Relaxed structures: Fm-3m SrF2(111) on P63/mmc Li3P(0001)

1 cell of SrF2(111) on 1 of Li3P(0001), with [1-10] along [11-20]; the film is strained by +3.4% and +3.4% in the plane and −2.8% along its normal. The learned potential PET-MAD placed the film on the substrate, for up to three pairs of terminations. DFT then relaxed up to 6 Å on each side of the interface, with the rest of the substrate held and the rest of the film rigid, and the same atoms of each slab alone.

The interface (12 F, 18 Li, 6 P and 6 Sr atoms), relaxed in r2SCAN+rVV10:
42
Lattice="4.221 0 0 -2.1105 3.6555 0 0 0 53.76" pbc="T T F"
Li 2.112 1.22 6.713
P -0.001 2.437 7.847
Li 4.221 0 7.96
Li 2.109 1.218 9.136
Li -0.002 2.437 10.372
Li 0 0 11.61
P 2.11 1.218 11.61
Li 0 2.437 12.861
Li 2.11 1.218 14.126
Li 0 0 15.377
P 0 2.437 15.377
Li 2.11 1.218 16.628
Li 0 2.437 17.893
Li 0 0 19.144
P 2.11 1.218 19.144
Li 0 2.437 20.395
Li 2.11 1.218 21.66
Li 4.216 0.003 22.904
P -0.001 2.438 22.904
Li 2.105 1.222 24.162
Li -0.006 2.441 25.393
Li 4.214 0.005 26.61
P 2.1 1.225 26.7
Li -0.01 2.445 27.803
F -0.013 2.446 29.58
Sr 2.097 1.227 30.193
F 4.207 0.009 30.959
F 2.096 1.228 32.645
Sr 4.206 0.009 33.408
F -0.015 2.446 34.179
F 4.206 0.009 35.874
Sr -0.015 2.447 36.646
F 2.096 1.228 37.419
F -0.015 2.446 39.114
Sr 2.096 1.228 39.886
F 4.206 0.009 40.659
F 2.096 1.228 42.354
Sr 4.2 0.01 43.127
F -0.014 2.448 43.906
F 4.208 0.01 45.573
Sr -0.016 2.445 46.347
F 2.098 1.23 47.086

The strained slab of Fm-3m SrF2(111) alone (12 F and 6 Sr atoms), relaxed in r2SCAN+rVV10:
18
Lattice="4.221 0 0 -2.1105 3.6555 0 0 0 30.72" pbc="T T F"
F -0.017 2.444 6.538
Sr 2.092 1.227 7.276
F 4.203 0.009 8.054
F 2.092 1.227 9.718
Sr 4.201 0.01 10.502
F -0.019 2.447 11.275
F 4.202 0.011 12.97
Sr -0.019 2.448 13.742
F 2.092 1.229 14.515
F -0.019 2.448 16.21
Sr 2.092 1.229 16.982
F 4.202 0.01 17.755
F 2.092 1.229 19.45
Sr 4.196 0.011 20.223
F -0.018 2.449 21.002
F 4.204 0.011 22.669
Sr -0.02 2.446 23.444
F 2.094 1.232 24.182
